Relaxed point defects in Ag3AsSe4 (Pmn21)

Each is one defect in a periodic cell, named by the atoms that it adds and removes. Nearby atoms may have rearranged, and its site needn't be the most stable one. Unless it was free, the lattice is the bulk crystal's, which may come from another functional.

Pd in place of one Ag atom (Ag17As6PdSe24, charge +1), loosely relaxed in r2SCAN+rVV10:
48
Lattice="0 7.4079 -6.6659 7.9753 0 -6.6659 -7.9753 -7.4079 -6.6659" pbc="T T T"
Pd 1.7 1.859 -17.159
As -0.073 -1.46 -16.879
Se 0.116 0.712 -15.742
Ag 5.723 5.276 -13.862
Ag -2.231 -2.223 -13.82
Ag -5.389 -2.054 -13.605
Ag 2.527 -2.045 -13.581
As -3.77 1.447 -13.603
As 4.028 1.491 -13.573
Se -1.867 2.729 -13.105
Se -1.89 -4.789 -13.034
Ag 0.345 -6.245 -12.935
Ag 0.284 1.221 -12.826
Se 0.095 -1.383 -12.599
Se 2.329 2.791 -12.6
Se -3.65 -0.553 -12.402
Ag -1.661 2.222 -10.557
Ag 6.293 2.202 -10.57
Ag -1.558 -5.31 -10.471
As -0.212 -1.487 -10.259
Ag 1.417 2.015 -10.099
Se -2.182 -2.687 -9.807
Se 5.887 4.84 -9.727
Ag -4.356 -1.188 -9.604
Ag 3.524 -1.183 -9.637
Ag 3.584 6.203 -9.644
Se 1.533 -2.851 -9.407
Se -4.127 1.424 -9.383
Se -3.99 -6.04 -9.277
Se -6.338 -2.825 -9.302
Se 3.912 1.406 -9.264
Se 1.565 4.624 -9.317
Se -0.459 0.546 -9.049
Ag -2.309 -2.085 -7.268
Ag 2.469 -2.08 -7.028
As 4.107 1.444 -6.907
Se -1.953 2.69 -6.466
Ag 0.248 1.218 -6.25
Se 2.334 2.773 -6.051
Se -5.583 -4.642 -5.962
Se 0.073 -1.391 -5.943
Se 0.142 5.981 -5.899
Se 4.21 -0.601 -5.76
Se -3.713 -0.531 -5.737
As -0.177 -1.461 -3.595
Ag 1.51 2.014 -3.637
Se -2.173 -2.599 -3.092
Se -0.271 0.591 -2.419

Pd in place of one Ag atom (Ag17As6PdSe24, charge +3), relaxed in r2SCAN+rVV10:
48
Lattice="0 7.4079 -6.6659 7.9753 0 -6.6659 -7.9753 -7.4079 -6.6659" pbc="T T T"
Ag 1.542 1.973 -17.29
As -0.204 -1.368 -16.83
Se -0.098 0.716 -15.766
Ag 5.496 5.221 -13.964
Ag 2.607 -1.971 -13.756
Ag -2.086 -2.235 -13.705
As -3.881 1.383 -13.632
As 4.159 1.473 -13.594
Pd 0.371 -6.35 -13.153
Se -1.947 2.598 -13.065
Se -1.701 -4.827 -12.954
Ag 0.285 1.077 -12.945
Se 2.304 2.741 -12.785
Se 0.188 -1.515 -12.515
Se -3.787 -0.654 -12.473
Se 4.253 -0.529 -12.372
Ag -1.668 2.016 -10.569
Ag 1.633 1.93 -10.419
Ag 6.289 2.231 -10.437
Ag -1.852 -5.119 -10.346
As -0.117 -1.504 -10.16
Ag -4.352 -1.071 -9.714
Ag 3.532 6.148 -9.665
Se -2.142 -2.573 -9.633
Ag 3.656 -1.286 -9.561
Se 5.843 4.821 -9.623
Se -6.356 -2.713 -9.439
Se -4.1 -6.104 -9.314
Se 1.619 -2.881 -9.266
Se 4 1.328 -9.261
Se -4.01 1.49 -9.292
Se 1.577 4.532 -9.293
Se -0.132 0.583 -9.066
Ag -2.226 -2.166 -7.052
Ag 2.22 5.517 -6.952
Ag 2.477 -1.959 -6.939
As 4.199 1.478 -6.907
Se -5.823 -4.662 -6.302
Se -1.879 2.71 -6.343
Ag 0.336 1.283 -6.245
Se 2.449 2.816 -6.021
Se -0.152 6.167 -5.954
Se 0.133 -1.304 -5.882
Se 4.289 -0.578 -5.714
Ag 1.463 2.085 -3.638
As -0.127 -1.494 -3.511
Se -2.103 -2.711 -3.147
Se -0.219 0.611 -2.273

Pd in place of one Ag atom (Ag17As6PdSe24, charge -1), relaxed in r2SCAN+rVV10:
48
Lattice="0 7.4079 -6.6659 7.9753 0 -6.6659 -7.9753 -7.4079 -6.6659" pbc="T T T"
Ag 1.438 2.006 -16.95
As -0.156 -1.417 -16.861
Se -0.304 0.584 -15.633
Ag -2.106 -2.119 -13.799
Ag 5.826 5.032 -13.776
Ag 2.591 -2.132 -13.694
As -3.928 1.419 -13.616
As 4.166 1.475 -13.554
Se -1.87 -4.674 -13.057
Se -1.951 2.641 -13.116
Pd 0.166 -6 -12.885
Ag 0.322 1.291 -12.817
Se 2.413 2.828 -12.696
Se 0.171 -1.336 -12.58
Se -3.884 -0.688 -12.576
Ag -1.611 2.163 -10.589
Ag -1.608 -5.217 -10.519
Ag 6.391 2.12 -10.287
As -0.104 -1.458 -10.242
Ag 1.499 2.177 -10.242
Ag 3.651 6.373 -9.858
Se -2.096 -2.601 -9.752
Ag -4.301 -1.031 -9.783
Se -2.025 4.701 -9.681
Se 5.866 4.79 -9.699
Ag 3.768 -1.221 -9.602
Se 1.669 -2.772 -9.385
Se -6.282 -2.715 -9.438
Se 1.707 4.719 -9.42
Se -4.054 -5.88 -9.311
Se 3.931 1.39 -9.251
Se -4.021 1.528 -9.252
Se -0.212 0.596 -9.101
Ag -2.291 -2.157 -7.202
Ag 2.55 -1.99 -6.981
As 4.115 1.5 -6.9
Ag 2.145 5.183 -6.855
Ag 0.345 0.838 -6.297
Se -1.782 2.513 -6.247
Se -5.756 -4.682 -6.101
Se 2.185 2.652 -6.009
Se 0.088 -1.715 -5.942
Se -0.013 6.294 -5.876
Se -3.745 -0.586 -5.755
Se 4.347 -0.576 -5.83
As -0.129 -1.38 -3.549
Ag 1.393 2.032 -3.527
Se -0.148 0.601 -2.024

Pd in place of one Ag atom (Ag17As6PdSe24, atomic moments summing to 0.8 μB), loosely relaxed in r2SCAN+rVV10:
48
Lattice="0 7.4079 -6.6659 7.9753 0 -6.6659 -7.9753 -7.4079 -6.6659" pbc="T T T"
Pd 1.582 1.99 -17.06
As -0.099 -1.466 -16.897
Se -0.011 0.663 -15.759
Ag 5.724 5.275 -13.851
Ag -2.237 -2.228 -13.819
Ag -5.372 -2.056 -13.615
Ag 2.555 -2.053 -13.58
As -3.79 1.49 -13.588
As 4.092 1.493 -13.567
Se -1.854 -4.811 -13.087
Se -1.831 2.722 -13.136
Ag 0.371 -6.287 -12.872
Ag 0.328 1.225 -12.869
Se 0.108 -1.378 -12.604
Se 2.376 2.782 -12.581
Se -3.652 -0.542 -12.419
Ag -1.738 2.21 -10.573
Ag -1.58 -5.263 -10.499
Ag 6.286 2.168 -10.549
As -0.214 -1.472 -10.266
Ag 1.397 2.028 -10.128
Se -2.2 -2.651 -9.817
Se 5.882 4.78 -9.729
Ag 3.53 -1.204 -9.624
Ag -4.372 -1.126 -9.607
Ag 3.623 6.189 -9.634
Se 1.533 -2.879 -9.424
Se -3.996 -6.038 -9.272
Se -6.344 -2.805 -9.302
Se 3.897 1.397 -9.267
Se -4.171 1.488 -9.32
Se 1.572 4.626 -9.329
Se -0.45 0.559 -9.065
Ag -2.308 -2.095 -7.268
Ag 2.489 -2.141 -7.041
As 4.123 1.442 -6.916
Se -1.888 2.693 -6.451
Ag 0.29 1.207 -6.231
Se -5.61 -4.622 -5.975
Se 0.091 -1.4 -5.954
Se 2.365 2.777 -6.036
Se 0.13 5.927 -5.918
Se 4.185 -0.605 -5.772
Se -3.691 -0.54 -5.729
As -0.172 -1.462 -3.609
Ag 1.506 2.044 -3.597
Se -2.161 -2.611 -3.088
Se -0.266 0.569 -2.414

Pd in place of one Ag atom (Ag17As6PdSe24, charge +2, atomic moments summing to 0.8 μB), relaxed in r2SCAN+rVV10:
48
Lattice="0 7.4079 -6.6659 7.9753 0 -6.6659 -7.9753 -7.4079 -6.6659" pbc="T T T"
Ag 1.45 1.958 -17.31
As -0.197 -1.377 -16.876
Se -0.155 0.676 -15.742
Ag -2.242 -2.254 -13.793
Ag 5.592 5.121 -13.8
Ag 2.457 -1.962 -13.706
Ag -5.557 -1.87 -13.574
As -3.849 1.459 -13.613
As 4.125 1.489 -13.563
Pd 0.34 -6.346 -13.195
Se -1.757 -4.821 -13.047
Se -1.938 2.716 -13.049
Ag 0.244 1.186 -12.869
Se 2.327 2.758 -12.664
Se 0.067 -1.424 -12.566
Se 4.202 -0.563 -12.423
Se -3.67 -0.547 -12.416
Ag -1.753 -5.153 -10.455
Ag -1.653 2.112 -10.545
Ag 6.25 2.109 -10.38
As -0.17 -1.501 -10.205
Ag 1.519 1.978 -10.249
Se -2.192 -2.591 -9.708
Ag -4.359 -0.992 -9.662
Se -2.096 4.744 -9.695
Se 5.872 4.759 -9.717
Ag 3.594 -1.333 -9.626
Ag 3.617 6.131 -9.585
Se -6.334 -2.68 -9.45
Se -4.014 -6.101 -9.289
Se 1.546 -2.896 -9.312
Se 3.963 1.263 -9.268
Se -4.062 1.574 -9.267
Se 1.586 4.575 -9.235
Se -0.28 0.541 -9.03
Ag -2.187 -2.073 -7.147
Ag 2.513 -2.069 -6.962
As 4.192 1.424 -6.935
Se -5.85 -4.658 -6.299
Se -1.843 2.603 -6.299
Ag 0.409 1.156 -6.223
Se 2.402 2.813 -6.177
Se -0.027 6.13 -5.973
Se 0.138 -1.393 -5.837
Se 4.248 -0.588 -5.713
Ag 1.672 2.186 -3.759
As -0.126 -1.474 -3.473
Se 0.058 0.689 -2.368

W in place of one Ag atom (Ag17As6Se24W, charge +1), loosely relaxed in r2SCAN+rVV10:
48
Lattice="0 7.4079 -6.6659 7.9753 0 -6.6659 -7.9753 -7.4079 -6.6659" pbc="T T T"
Se 0.087 -0.887 -19.003
As -0.227 -1.541 -16.378
Se -0.042 1.396 -16.246
Ag -1.753 -2.038 -13.952
Ag 5.368 5.152 -13.994
As 4.188 1.495 -13.663
As -3.938 1.282 -13.511
Se -1.85 2.447 -13.182
Se -1.754 -4.757 -13.023
Se 1.699 -4.699 -12.864
Ag 0.35 1.064 -12.911
Se 2.334 2.717 -12.794
Se 0.361 -1.477 -12.55
Se -3.733 -0.927 -12.619
W 0.008 -5.988 -11.912
Ag 6.331 1.921 -10.664
Ag -1.546 2.119 -10.662
Ag -2.258 -4.835 -10.39
Ag 1.5 1.985 -10.357
Ag 2.133 -4.678 -10.302
As -0.149 -1.385 -10.176
Ag -4.609 -1.119 -10.025
Ag 3.775 -0.943 -9.737
Se 5.879 4.444 -9.708
Ag 3.684 5.889 -9.69
Se -2.194 -2.38 -9.592
Se -6.331 -2.983 -9.362
Se -3.913 1.318 -9.368
Se 1.52 4.502 -9.354
Se -4.032 -6.36 -9.224
Se 1.732 -2.43 -9.173
Se 3.891 1.598 -9.187
Se -0.249 0.643 -9.014
Ag -5.25 -1.871 -7.303
Ag -2.252 -2.385 -6.995
Ag 2.204 5.349 -7.023
As 4.066 1.419 -6.851
Ag 2.486 -2.081 -6.607
Se -1.801 2.681 -6.476
Ag 0.334 1.083 -6.173
Se 0.036 -1.482 -5.863
Se 2.336 2.691 -5.888
Se -3.67 -0.537 -5.805
Se 4.372 -0.62 -5.661
As -0.238 -1.565 -3.526
Ag 1.537 1.769 -3.483
Se -2.25 -2.74 -3.174
Se -0.367 0.435 -2.352

W in place of one Ag atom (Ag17As6Se24W, charge -1), loosely relaxed in r2SCAN+rVV10:
48
Lattice="0 7.4079 -6.6659 7.9753 0 -6.6659 -7.9753 -7.4079 -6.6659" pbc="T T T"
As 0.049 -1.529 -16.92
Ag 1.516 1.762 -16.939
Se -0.146 0.401 -15.533
Ag 5.389 5.014 -13.928
Ag -1.839 -2.104 -13.762
W 0.067 -5.94 -13.607
As -3.838 1.333 -13.643
As 4.211 1.482 -13.478
Ag 2.67 -2.021 -13.362
Se 7.59 6.635 -13.222
Se -1.898 2.55 -13.106
Se -1.703 -4.635 -12.823
Ag 0.392 1.229 -12.836
Se -3.835 -0.808 -12.656
Se 2.425 2.771 -12.555
Se 0.255 -1.343 -12.423
Ag -1.572 2.019 -10.608
Ag -5.571 -4.75 -10.402
Ag 5.697 2.402 -10.389
Ag -1.426 -5.244 -10.266
Ag 1.418 1.956 -10.172
As -0.15 -1.597 -10.114
Ag -4.307 -0.769 -9.965
Ag 3.458 6.059 -9.888
Se -2.211 -2.672 -9.789
Se -2.086 4.532 -9.784
Ag 3.672 -1.533 -9.644
Se 5.909 4.886 -9.586
Se 1.475 4.551 -9.404
Se -3.83 -6.299 -9.337
Se 1.577 -3.014 -9.323
Se 3.796 1.063 -9.246
Se -3.982 1.672 -9.193
Se -6.006 -2.521 -9.123
Se -0.364 0.451 -8.995
Ag 2.024 5.927 -7.262
Ag -2.384 -2.257 -7.239
Ag 2.464 -2.13 -6.996
As 3.948 1.514 -6.912
Ag 0.413 0.611 -6.287
Se -1.73 2.55 -6.289
Se 1.956 2.682 -6.245
Se -5.993 -4.789 -6.033
Se 0.013 -1.905 -5.931
Se 4.127 -0.604 -5.772
Se -3.498 -0.584 -5.617
As -0.262 -1.408 -3.587
Se 0.086 1.761 -2.538

W in place of one Ag atom (Ag17As6Se24W, atomic moments summing to 0.7 μB), loosely relaxed in r2SCAN+rVV10:
48
Lattice="0 7.4079 -6.6659 7.9753 0 -6.6659 -7.9753 -7.4079 -6.6659" pbc="T T T"
Se -0.004 -0.828 -18.977
As -0.272 -1.488 -16.37
Se 0.096 1.436 -16.188
Ag 5.353 5.194 -14.066
Ag -1.633 -2.112 -13.874
As 4.195 1.507 -13.681
As -3.944 1.165 -13.515
Se -1.876 2.406 -13.225
Ag 0.322 1.058 -12.92
Se -1.657 -4.71 -12.845
Se 2.31 2.701 -12.834
Se -3.744 -1.075 -12.705
Se 0.465 -1.465 -12.518
W 0.127 -5.9 -11.86
Ag -1.553 2.094 -10.708
Ag 6.307 1.961 -10.644
Ag 1.445 2.069 -10.369
Ag -2.217 -4.927 -10.27
Ag 2.254 -4.573 -10.26
As -0.122 -1.388 -10.164
Ag -4.574 -1.15 -10.138
Ag 3.671 5.895 -9.873
Ag 3.769 -0.944 -9.762
Se -2.164 -2.4 -9.594
Se 5.864 4.453 -9.627
Se -6.355 -2.925 -9.371
Se -3.885 1.28 -9.386
Se 3.828 1.606 -9.262
Se 1.532 4.553 -9.316
Se -4.086 -6.37 -9.238
Se 1.727 -2.389 -9.07
Se -0.251 0.656 -9.028
Ag -5.191 -1.825 -7.374
Ag -2.242 -2.409 -7.003
As 4.021 1.548 -6.892
Ag 1.998 5.212 -6.823
Ag 2.537 -2.116 -6.451
Se -1.822 2.718 -6.467
Se -6.121 -4.67 -6.154
Ag 0.201 0.997 -6.187
Se 2.134 2.664 -5.898
Se 0.04 -1.552 -5.846
Se -3.638 -0.527 -5.824
Se 4.399 -0.547 -5.749
As -0.249 -1.57 -3.507
Ag 1.465 1.791 -3.463
Se -2.259 -2.766 -3.215
Se -0.434 0.433 -2.331

Nb in place of one Ag atom (Ag17As6NbSe24, charge +4), loosely relaxed in r2SCAN+rVV10:
48
Lattice="0 7.4079 -6.6659 7.9753 0 -6.6659 -7.9753 -7.4079 -6.6659" pbc="T T T"
As 0.008 -1.717 -16.962
Ag 1.552 2.072 -16.849
Se -0.602 0.622 -16.673
Ag -2.181 -1.994 -14.149
Ag 2.401 -1.791 -13.777
Ag -5.116 -1.96 -13.66
As 4.047 1.467 -13.563
Ag 5.833 5.106 -13.613
As -3.751 1.521 -13.497
Se -1.954 -4.679 -13.212
Se -1.76 2.7 -13.045
Ag 0.329 1.142 -12.911
Se 1.568 -4.87 -12.803
Se 2.249 2.81 -12.751
Se 0.024 -1.354 -12.663
Nb -0.218 -6.403 -12.586
Se 4.129 -0.593 -12.371
Se -3.36 -0.548 -12.41
Ag -2.159 -4.681 -10.65
Ag 6.311 1.968 -10.486
Ag -1.596 2.231 -10.498
Ag 1.531 2.097 -10.28
As -0.133 -1.367 -10.188
Se 5.921 4.619 -9.915
Ag -4.496 -0.963 -9.775
Ag 3.734 6.188 -9.701
Se -2.169 -2.368 -9.569
Ag 3.645 -1.264 -9.619
Se -2.103 4.728 -9.523
Se -6.144 -2.923 -9.337
Se 1.582 -2.769 -9.305
Se 3.928 1.344 -9.272
Se -4.031 1.524 -9.296
Se -3.882 -6.092 -9.195
Se 1.762 4.595 -9.232
Se -0.194 0.651 -9.008
Ag -2.255 -2.16 -6.957
Ag 2.424 -1.983 -6.867
As 3.997 1.421 -6.938
Se -1.895 2.523 -6.342
Ag 0.377 1.116 -6.087
Se 0.367 5.843 -6.034
Se 2.351 2.764 -5.944
Se 4.343 -0.578 -5.724
Se 0.072 -1.403 -5.641
Ag 1.654 1.845 -3.467
As -0.121 -1.524 -3.286
Se -0.241 0.596 -2.135

Nb in place of one Ag atom (Ag17As6NbSe24, charge +2), loosely relaxed in r2SCAN+rVV10:
48
Lattice="0 7.4079 -6.6659 7.9753 0 -6.6659 -7.9753 -7.4079 -6.6659" pbc="T T T"
Ag 2.29 2.705 -17.014
As -0.221 -1.49 -16.653
Se 0.086 1.265 -16.347
Ag -2.183 -2.066 -13.931
Ag 5.496 5.105 -13.88
As -3.791 1.314 -13.661
Ag 2.581 -1.972 -13.643
As 4.175 1.457 -13.566
Se -1.9 2.609 -13.187
Se -1.781 -4.741 -13.105
Ag 0.281 1.104 -12.976
Se 2.288 2.753 -12.85
Se 0.135 -1.457 -12.628
Se -7.797 -0.96 -12.468
Se -3.704 -0.637 -12.375
Nb 0.156 -5.981 -12.09
Ag -1.59 2.181 -10.641
Ag 6.206 1.986 -10.515
Ag -2.106 -4.93 -10.438
Ag 1.506 2.087 -10.432
As -0.185 -1.386 -10.256
Se -2.249 -2.427 -9.751
Se 5.835 4.549 -9.735
Ag 3.594 5.902 -9.745
Ag -4.655 -1.2 -9.648
Ag 3.575 -1.254 -9.48
Se -4.035 -6.309 -9.311
Se -6.462 -2.957 -9.257
Se -3.871 1.241 -9.259
Se 3.84 1.361 -9.235
Se 1.475 4.534 -9.236
Se -0.189 0.658 -9.108
Se 1.441 -2.641 -9.048
Ag -2.306 -2.172 -7.17
Ag 2.524 5.342 -6.971
As 4.095 1.378 -6.914
Ag 2.555 -2.019 -6.581
Se -1.821 2.635 -6.371
Se -5.796 -4.718 -6.258
Ag 0.365 1.063 -6.292
Se 2.385 2.707 -5.968
Se 0.049 -1.512 -5.872
Se -3.677 -0.551 -5.677
Se 4.454 -0.598 -5.624
Ag 1.502 1.885 -3.606
As -0.234 -1.522 -3.521
Se -2.225 -2.718 -3.106
Se -0.285 0.499 -2.365

Nb in place of one Ag atom (Ag17As6NbSe24), loosely relaxed in r2SCAN+rVV10:
48
Lattice="0 7.4079 -6.6659 7.9753 0 -6.6659 -7.9753 -7.4079 -6.6659" pbc="T T T"
Ag 1.493 1.948 -16.939
As -0.093 -1.442 -16.784
Se -0.208 0.564 -15.549
Ag -2.001 -2.016 -13.83
Ag 5.701 5.105 -13.791
Ag 2.59 -1.944 -13.721
As -3.928 1.483 -13.577
As 4.186 1.503 -13.525
Nb -0.057 -6.147 -13.17
Se -1.928 2.686 -13.13
Se -1.929 -4.591 -12.867
Ag 0.319 1.345 -12.802
Se 1.743 -4.614 -12.722
Se 0.22 -1.282 -12.556
Se 2.433 2.844 -12.646
Se -3.763 -0.638 -12.51
Ag -1.612 2.148 -10.621
Ag -1.501 -5.25 -10.407
Ag 5.964 2.31 -10.399
As -0.104 -1.504 -10.227
Ag 1.487 2.072 -10.234
Se -2.118 -2.637 -9.812
Ag 3.487 6.277 -9.814
Ag 3.746 -1.41 -9.651
Ag -4.27 -0.982 -9.691
Se -2.023 4.655 -9.676
Se 5.839 4.875 -9.685
Se 1.633 -2.858 -9.356
Se -6.187 -2.729 -9.417
Se 1.562 4.648 -9.432
Se -3.897 -6.068 -9.296
Se 3.868 1.212 -9.288
Se -3.996 1.564 -9.24
Se -0.285 0.549 -9.109
Ag -2.396 -2.126 -7.307
Ag 2.441 5.487 -7.159
Ag 2.533 -2.004 -7.002
As 3.99 1.477 -6.948
Ag 0.371 0.61 -6.374
Se -1.714 2.522 -6.312
Se 2.023 2.616 -6.277
Se 0.041 -1.924 -6.005
Se 0.093 6.17 -5.89
Se 4.264 -0.56 -5.78
Se -3.659 -0.576 -5.707
As -0.192 -1.379 -3.673
Ag 1.867 2.132 -3.743
Se -0.107 1.195 -2.201

Nb in place of one Ag atom (Ag17As6NbSe24, charge +1, atomic moments summing to 0.7 μB), relaxed in r2SCAN+rVV10:
48
Lattice="0 7.4079 -6.6659 7.9753 0 -6.6659 -7.9753 -7.4079 -6.6659" pbc="T T T"
As -0.233 -1.527 -16.561
Se 0.017 1.336 -16.356
Ag -2.177 -2.062 -13.989
Ag 2.578 -1.958 -13.772
Ag 5.543 5.121 -13.831
As -3.842 1.404 -13.625
As 4.176 1.463 -13.604
Se -1.828 2.607 -13.192
Se -1.782 -4.712 -13.127
Ag 0.322 1.092 -12.96
Se 2.31 2.755 -12.841
Se 0.139 -1.452 -12.62
Se -7.83 -1.126 -12.39
Se -3.688 -0.637 -12.44
Se 4.241 -0.559 -12.387
Nb 0.069 -6.076 -12.084
Ag -1.571 2.174 -10.666
Ag -2.151 -4.83 -10.48
Ag 6.214 1.913 -10.534
Ag 2.207 -4.702 -10.39
Ag 1.495 2.087 -10.416
As -0.187 -1.371 -10.241
Ag -4.668 -1.122 -9.787
Se 5.838 4.472 -9.776
Se -2.243 -2.375 -9.672
Se -2.198 4.684 -9.727
Ag 3.653 5.906 -9.646
Ag 3.632 -1.23 -9.515
Se -3.974 -6.321 -9.298
Se -6.381 -2.98 -9.334
Se -3.896 1.309 -9.311
Se 3.842 1.374 -9.233
Se 1.511 4.526 -9.233
Se 1.493 -2.605 -9.078
Se -0.206 0.669 -9.085
Ag -2.277 -2.213 -7.08
As 4.113 1.413 -6.904
Ag 2.491 5.327 -6.923
Ag 2.577 -2.02 -6.634
Se -1.8 2.597 -6.381
Se -6.079 -4.694 -6.29
Ag 0.389 1.035 -6.255
Se 2.372 2.696 -5.956
Se 0.075 -1.52 -5.831
Se 4.425 -0.569 -5.615
As -0.207 -1.532 -3.481
Ag 1.567 1.841 -3.549
Se -0.268 0.494 -2.334

Nb in place of one Ag atom (Ag17As6NbSe24, charge +3, atomic moments summing to 0.8 μB), loosely relaxed in r2SCAN+rVV10:
48
Lattice="0 7.4079 -6.6659 7.9753 0 -6.6659 -7.9753 -7.4079 -6.6659" pbc="T T T"
Ag 1.631 2.147 -16.871
As 0.06 -1.669 -16.803
Se -0.575 0.794 -16.597
Ag -2.201 -1.964 -14.105
Ag 2.473 -1.874 -13.715
Ag -5.178 -1.956 -13.648
Ag 5.829 5.115 -13.638
As -3.788 1.497 -13.55
As 4.063 1.468 -13.536
Se -1.928 -4.68 -13.302
Se -1.81 2.699 -13.103
Ag 0.308 1.155 -12.885
Se 1.594 -4.905 -12.816
Se 2.256 2.813 -12.742
Se 0.065 -1.37 -12.649
Nb -0.225 -6.385 -12.417
Se -3.445 -0.535 -12.383
Se 4.175 -0.579 -12.338
Ag -2.208 -4.675 -10.723
Ag -1.606 2.21 -10.567
Ag 6.203 2 -10.438
Ag 1.468 2.13 -10.274
As -0.14 -1.38 -10.206
Se 5.942 4.649 -9.881
Ag -4.554 -0.992 -9.706
Ag 3.729 6.13 -9.688
Se -2.201 -2.366 -9.636
Se -2.096 4.703 -9.554
Ag 3.636 -1.346 -9.544
Se -6.113 -3.026 -9.27
Se 3.842 1.276 -9.285
Se -4.018 1.49 -9.268
Se -3.906 -6.135 -9.235
Se 1.521 -2.765 -9.198
Se 1.7 4.615 -9.233
Se -0.249 0.646 -9.031
Ag -2.269 -2.128 -7.035
As 4.02 1.436 -6.968
Ag 2.547 -1.972 -6.79
Se -1.884 2.535 -6.309
Ag 0.368 1.068 -6.18
Se 2.333 2.744 -5.988
Se 0.355 5.934 -5.93
Se 0.095 -1.463 -5.714
Se 4.443 -0.522 -5.684
Ag 1.646 1.802 -3.543
As -0.147 -1.494 -3.355
Se -0.249 0.592 -2.216

Nb in place of one Ag atom (Ag17As6NbSe24, charge -1, atomic moments summing to 0.7 μB), loosely relaxed in r2SCAN+rVV10:
48
Lattice="0 7.4079 -6.6659 7.9753 0 -6.6659 -7.9753 -7.4079 -6.6659" pbc="T T T"
Ag 1.586 1.789 -17.021
As -0.116 -1.447 -16.771
Se -0.079 0.551 -15.462
Ag -1.862 -1.976 -13.717
Ag 2.655 -1.995 -13.665
As -3.854 1.338 -13.659
Ag 5.506 5.099 -13.735
As 4.177 1.539 -13.461
Nb 0.098 -6.107 -13.309
Se -2.046 2.705 -13.042
Ag 0.245 1.404 -12.781
Se -1.588 -4.513 -12.74
Se -3.875 -0.746 -12.559
Se 2.387 2.862 -12.625
Se 0.304 -1.221 -12.493
Ag -1.611 2.177 -10.54
Ag 5.878 2.34 -10.37
Ag -1.357 -5.261 -10.32
As -0.101 -1.522 -10.198
Ag 1.445 2.064 -10.18
Ag 3.527 6.248 -9.915
Se -2.144 -2.625 -9.811
Ag 3.716 -1.436 -9.689
Ag -4.285 -0.921 -9.685
Se -2.013 4.671 -9.619
Se 1.577 4.676 -9.5
Se 5.81 4.867 -9.528
Se -3.855 -6.092 -9.356
Se 1.62 -2.946 -9.404
Se -6.144 -2.69 -9.35
Se 3.806 1.17 -9.274
Se -3.964 1.601 -9.195
Se -0.327 0.513 -9.051
Ag -2.343 -2.023 -7.331
Ag 2.137 5.555 -7.155
Ag 2.492 -2.019 -7.084
As 3.899 1.691 -6.944
Ag 0.489 0.297 -6.413
Se -1.74 2.55 -6.281
Se 1.704 2.583 -6.342
Se -5.841 -4.759 -6.098
Se -0.178 6.311 -6.067
Se -0.003 -2.206 -6.017
Se 4.07 -0.448 -5.846
Se -3.637 -0.561 -5.674
Ag 1.991 2.276 -3.839
As -0.205 -1.388 -3.741
Se -0.002 1.341 -2.327

Nb in place of one Ag atom (Ag17As6NbSe24, charge -2), loosely relaxed in r2SCAN+rVV10:
48
Lattice="0 7.4079 -6.6659 7.9753 0 -6.6659 -7.9753 -7.4079 -6.6659" pbc="T T T"
Ag 1.543 1.645 -17.062
As 0.064 -1.615 -16.88
Se -0.045 0.364 -15.518
Ag 5.385 5.142 -13.839
Ag -1.797 -2.082 -13.711
As -3.825 1.255 -13.678
Nb 0.12 -6.01 -13.51
As 4.204 1.542 -13.468
Ag 2.684 -2.042 -13.356
Se -1.988 2.588 -13.066
Se 7.584 6.508 -13.036
Ag 0.33 1.352 -12.848
Se -1.623 -4.573 -12.693
Se -3.893 -0.87 -12.66
Se 2.412 2.846 -12.589
Se 0.298 -1.239 -12.439
Ag -1.617 2.085 -10.557
Ag -5.661 -4.846 -10.457
Ag 5.774 2.339 -10.377
Ag -1.342 -5.311 -10.245
Ag 1.376 2.031 -10.172
As -0.139 -1.572 -10.148
Ag -4.315 -0.754 -9.943
Ag 3.569 6.077 -9.912
Se -2.191 -2.65 -9.797
Ag 3.665 -1.497 -9.708
Se -2.062 4.597 -9.7
Se 1.543 4.62 -9.501
Se 5.909 4.839 -9.53
Se -3.794 -6.251 -9.366
Se 1.579 -3.028 -9.394
Se 3.744 1.107 -9.282
Se -3.996 1.7 -9.195
Se -5.935 -2.589 -9.114
Se -0.36 0.469 -9.005
Ag -2.388 -2.168 -7.281
Ag 2.443 -2.065 -7.097
Ag 1.945 5.524 -7.08
As 3.871 1.699 -6.965
Ag 0.383 0.481 -6.317
Se -1.74 2.595 -6.286
Se 1.732 2.717 -6.263
Se -5.761 -4.832 -6.05
Se -0.021 -2.059 -5.99
Se 3.953 -0.431 -5.845
Se -3.522 -0.533 -5.625
As -0.241 -1.393 -3.664
Se 0.11 1.645 -2.511

Ti in place of one Ag atom (Ag17As6Se24Ti, charge +3), loosely relaxed in r2SCAN+rVV10:
48
Lattice="0 7.4079 -6.6659 7.9753 0 -6.6659 -7.9753 -7.4079 -6.6659" pbc="T T T"
As -0.062 -1.565 -17.083
Ag 1.734 2.124 -16.92
Se -0.496 0.767 -16.756
Ag -2.252 -2.078 -14.154
Ag 5.557 4.999 -13.793
Ag -5.211 -2.137 -13.57
Ag 2.19 -2.077 -13.645
As -3.889 1.417 -13.557
As 4.032 1.365 -13.545
Se -1.803 -4.664 -13.178
Se -1.975 2.681 -13.044
Ag 0.197 1.179 -12.878
Se 2.23 2.733 -12.763
Ti -0.075 -6.364 -12.644
Se -0.096 -1.348 -12.574
Se 4.047 -0.725 -12.454
Se -3.468 -0.6 -12.445
Ag -2.355 -4.679 -10.628
Ag 6.332 2.042 -10.488
Ag -1.552 2.154 -10.525
Ag 1.506 2.054 -10.3
As -0.102 -1.389 -10.143
Se 5.902 4.709 -9.957
Ag -4.321 -1.029 -9.763
Se -2.074 4.709 -9.684
Ag 3.674 6.169 -9.713
Ag 3.705 -1.194 -9.613
Se -6.208 -2.756 -9.454
Se -2.079 -2.439 -9.423
Se 1.665 -2.748 -9.292
Se 3.938 1.429 -9.298
Se -3.954 1.49 -9.262
Se -4.111 -6.093 -9.247
Se 1.746 4.546 -9.229
Se -0.172 0.634 -8.959
As 4.145 1.444 -6.965
Ag 2.579 -2.048 -6.852
Ag -1.953 -2.061 -6.831
Se -1.926 2.491 -6.345
Se -6.186 -4.856 -6.179
Se 0.276 5.928 -6.11
Ag 0.468 1.289 -6.026
Se 2.579 2.768 -5.789
Se 4.461 -0.559 -5.725
Se 0.253 -1.286 -5.643
As -0.071 -1.525 -3.298
Ag 1.377 2.05 -3.261
Se -0.403 0.559 -2.095
